Relaxed surfaces of Co15Ni8B6 (Fm-3m)

Miller indices refer to the conventional cell with roughly a = 10.4 Å. A slab's termination, or an adsorbate's site, needn't be the most stable one. Unless it was free, the lattice is the bulk crystal's, which may come from another functional.

A (111) slab (12 B, 30 Co and 16 Ni atoms, net moment 46.2 μB), relaxed in RPBE:
58
Lattice="7.4391 0 0 -3.7196 6.4425 0 0 0 24.7333" pbc="T T F"
Ni -1.789 3.262 7.102
Ni 1.789 3.262 7.102
Ni 0 6.361 7.102
Co 1.289 0.744 7.364
Co 6.15 0.744 7.364
Co 3.72 4.954 7.364
B 0 2.358 7.58
B -1.677 5.263 7.58
B 1.677 5.263 7.58
Co 3.72 2.147 7.872
Ni 0 4.295 8.377
Co 0 0 9.317
Co -1.24 2.179 9.334
Co 1.24 2.179 9.334
Co -2.452 4.279 9.334
Co 2.452 4.279 9.334
Co -1.213 6.427 9.334
Co 1.213 6.427 9.334
Ni 3.72 2.147 10.247
Co 0 4.295 10.792
B 2.029 1.171 10.988
B 5.41 1.171 10.988
B 3.72 4.1 10.988
Co 0 1.447 11.387
Co -2.467 5.719 11.387
Co 2.467 5.719 11.387
Ni 3.72 0.11 11.649
Ni 1.955 3.166 11.649
Ni 5.484 3.166 11.649
Ni 1.955 1.129 13.084
Ni 5.484 1.129 13.084
Ni 3.72 4.185 13.084
Co 0 2.848 13.347
Co -1.253 5.018 13.347
Co 1.253 5.018 13.347
B 3.72 0.195 13.745
B 2.029 3.124 13.745
B 5.41 3.124 13.745
Co 0 0 13.942
Ni 3.72 2.147 14.487
Co 2.452 0.016 15.4
Co 4.987 0.016 15.4
Co 1.24 2.116 15.4
Co 6.199 2.116 15.4
Co 0 4.295 15.416
Co 2.507 4.311 15.4
Co 4.932 4.311 15.4
Ni 0 0 16.357
Co 3.72 2.147 16.862
B 0 1.937 17.153
B -2.042 5.474 17.153
B 2.042 5.474 17.153
Co -1.289 3.551 17.369
Co 1.289 3.551 17.369
Co 0 5.784 17.369
Ni 1.789 1.033 17.632
Ni 5.65 1.033 17.632
Ni 3.72 4.377 17.632

A (111) slab with N added as an adsorbate (12 B, 30 Co, 1 N and 16 Ni atoms, net moment 45.2 μB), relaxed in RPBE with the first 39 atoms held:
59
Lattice="7.4391 0 0 -3.7196 6.4425 0 0 0 24.7333" pbc="T T F"
Ni -1.789 3.262 5.852
Ni 1.789 3.262 5.852
Ni 0 6.361 5.852
Co 1.289 0.744 6.114
Co 6.15 0.744 6.114
Co 3.72 4.954 6.114
B 0 2.358 6.33
B -1.677 5.263 6.33
B 1.677 5.263 6.33
Co 3.72 2.147 6.622
Ni 0 4.295 7.127
Co 0 0 8.067
Co -1.24 2.179 8.084
Co 1.24 2.179 8.084
Co -2.452 4.279 8.084
Co 2.452 4.279 8.084
Co -1.213 6.427 8.084
Co 1.213 6.427 8.084
Ni 3.72 2.147 8.997
Co 0 4.295 9.542
B 2.029 1.171 9.738
B 5.41 1.171 9.738
B 3.72 4.1 9.738
Co 0 1.447 10.137
Co -2.467 5.719 10.137
Co 2.467 5.719 10.137
Ni 3.72 0.11 10.399
Ni 1.955 3.166 10.399
Ni 5.484 3.166 10.399
Ni 1.955 1.129 11.834
Ni 5.484 1.129 11.834
Ni 3.72 4.185 11.834
Co 0 2.848 12.097
Co -1.253 5.018 12.097
Co 1.253 5.018 12.097
B 3.72 0.195 12.495
B 2.029 3.124 12.495
B 5.41 3.124 12.495
Co 0 0 12.692
Ni 3.72 2.153 13.231
Co 2.442 0.017 14.114
Co 4.998 0.017 14.114
Co 2.516 4.303 14.149
Co 4.923 4.303 14.149
Co 1.25 2.122 14.165
Co 6.189 2.122 14.165
Co 0 4.309 14.217
Ni 0 0.06 15.135
Co 3.72 2.346 15.605
B -2.016 5.468 15.834
B 2.016 5.468 15.834
B 0 1.933 15.92
Co -1.283 3.549 16.152
Co 1.283 3.549 16.152
Co 0 5.778 16.235
Ni 1.867 0.997 16.442
Ni 5.572 0.997 16.442
Ni 3.72 4.493 16.426
N 3.72 1.044 16.863

A (111) slab with O added as an adsorbate (12 B, 30 Co, 16 Ni and 1 O atoms, net moment 46.4 μB), relaxed in RPBE with the first 39 atoms held:
59
Lattice="7.4391 0 0 -3.7196 6.4425 0 0 0 24.7333" pbc="T T F"
Ni -1.789 3.262 5.852
Ni 1.789 3.262 5.852
Ni 0 6.361 5.852
Co 1.289 0.744 6.114
Co 6.15 0.744 6.114
Co 3.72 4.954 6.114
B 0 2.358 6.33
B -1.677 5.263 6.33
B 1.677 5.263 6.33
Co 3.72 2.147 6.622
Ni 0 4.295 7.127
Co 0 0 8.067
Co -1.24 2.179 8.084
Co 1.24 2.179 8.084
Co -2.452 4.279 8.084
Co 2.452 4.279 8.084
Co -1.213 6.427 8.084
Co 1.213 6.427 8.084
Ni 3.72 2.147 8.997
Co 0 4.295 9.542
B 2.029 1.171 9.738
B 5.41 1.171 9.738
B 3.72 4.1 9.738
Co 0 1.447 10.137
Co -2.467 5.719 10.137
Co 2.467 5.719 10.137
Ni 3.72 0.11 10.399
Ni 1.955 3.166 10.399
Ni 5.484 3.166 10.399
Ni 1.955 1.129 11.834
Ni 5.484 1.129 11.834
Ni 3.72 4.185 11.834
Co 0 2.848 12.097
Co -1.253 5.018 12.097
Co 1.253 5.018 12.097
B 3.72 0.195 12.495
B 2.029 3.124 12.495
B 5.41 3.124 12.495
Co 0 0 12.692
Ni 3.72 2.151 13.235
Co 2.442 0.018 14.122
Co 4.997 0.018 14.122
Co 2.516 4.298 14.148
Co 4.923 4.298 14.148
Co 1.248 2.121 14.163
Co 6.191 2.121 14.163
Co 0 4.317 14.209
Ni 0 0.045 15.122
Co 3.72 2.312 15.616
B -2.019 5.459 15.831
B 2.019 5.459 15.831
B 0 1.915 15.927
Co -1.279 3.55 16.14
Co 1.279 3.55 16.14
Co 0 5.776 16.24
Ni 1.823 1.005 16.427
Ni 5.617 1.005 16.427
Ni 3.72 4.478 16.416
O 3.72 1.06 17.071
